Relaxed crystal structures

Cu3VTe4 (P-43m), relaxed in HSE06:
{"group": "P-43m", "cell": {"a": 5.978}, "sites": [["Cu", "3c", 0, 0.5, 0.5], ["V", "1b", 0.5, 0.5, 0.5], ["Te", "4e", 0.255, 0.255, 0.255]]}
